Relaxed surfaces of CoTa3S6 (P6322)

Miller indices refer to the conventional cell with roughly a = 5.7 Å, c = 11.9 Å. A slab's termination, or an adsorbate's site, needn't be the most stable one. Unless it was free, the lattice is the bulk crystal's, which may come from another functional.

A (0001) slab (4 Co, 24 S and 12 Ta atoms), relaxed in r2SCAN:
40
Lattice="5.7722 0 0 0 9.9942 0 0 0 26.9312" pbc="T T F"
Co 0.022 6.666 7.843
S 3.858 0.01 8.912
S 0.962 1.663 8.925
S 3.844 3.325 8.911
S 0.988 4.963 8.909
S 3.824 6.66 8.892
S 0.977 8.374 8.903
Ta 5.759 0.015 10.484
Ta 2.889 1.661 10.477
Ta 5.746 3.314 10.462
Ta 2.919 4.991 10.481
Ta 0.008 6.661 10.52
Ta 2.91 8.342 10.459
S 3.85 0.005 12.038
S 0.967 1.664 12.032
S 3.843 3.325 12.036
S 0.98 4.982 12.016
S 3.852 6.657 12.03
S 0.967 8.339 12.02
Co 0.005 3.333 13.47
Co 2.881 8.33 13.461
S 4.806 1.66 14.9
S 1.919 3.342 14.91
S 4.808 5.003 14.892
S 1.919 6.661 14.898
S 4.815 8.322 14.894
S 1.906 9.979 14.914
Ta 2.877 1.664 16.41
Ta 2.9 5.012 16.447
Ta 5.74 9.989 16.449
Ta 5.748 3.345 16.472
Ta 5.769 6.658 16.454
Ta 2.912 8.312 16.469
S 4.834 1.663 18.038
S 1.909 3.377 18.027
S 4.8 5.008 18.018
S 1.924 6.661 18.005
S 4.815 8.322 18.02
S 1.898 9.96 18.021
Co 2.864 1.669 19.088

A (0001) slab (4 Co, 24 S and 12 Ta atoms), relaxed in r2SCAN with the first 20 atoms held:
40
Lattice="5.7722 0 0 0 9.9942 0 0 0 25.4825" pbc="T T F"
Ta 5.767 3.332 10.439
Ta 2.881 8.329 10.439
Ta 0.004 0 10.458
Ta 2.881 1.665 10.477
Ta 2.89 4.997 10.458
Ta 5.767 6.662 10.477
S 0.957 1.662 12.017
S 3.846 3.335 12.014
S 0.968 4.993 12.012
S 3.843 6.659 12.017
S 0.959 8.332 12.014
S 3.854 9.99 12.012
Co 0 3.344 13.466
Co 2.886 8.341 13.466
S 4.815 1.662 14.914
S 1.927 3.335 14.917
S 4.805 4.993 14.919
S 1.929 6.659 14.914
S 4.813 8.332 14.917
S 1.918 9.99 14.919
Co 2.884 1.666 7.835
Co 5.771 6.663 7.835
S 0.91 1.663 8.863
S 3.866 3.378 8.86
S 0.991 4.958 8.861
S 3.796 6.66 8.863
S 0.98 8.375 8.86
S 3.877 9.955 8.861
Ta 5.767 0.004 16.472
Ta 2.884 1.658 16.466
Ta 0.01 3.33 16.492
Ta 2.881 5.001 16.472
Ta 5.77 6.655 16.466
Ta 2.896 8.327 16.492
S 1.92 0.002 18.022
S 4.805 1.662 18.022
S 1.935 3.328 18.025
S 4.806 4.999 18.022
S 1.919 6.659 18.022
S 4.822 8.325 18.025
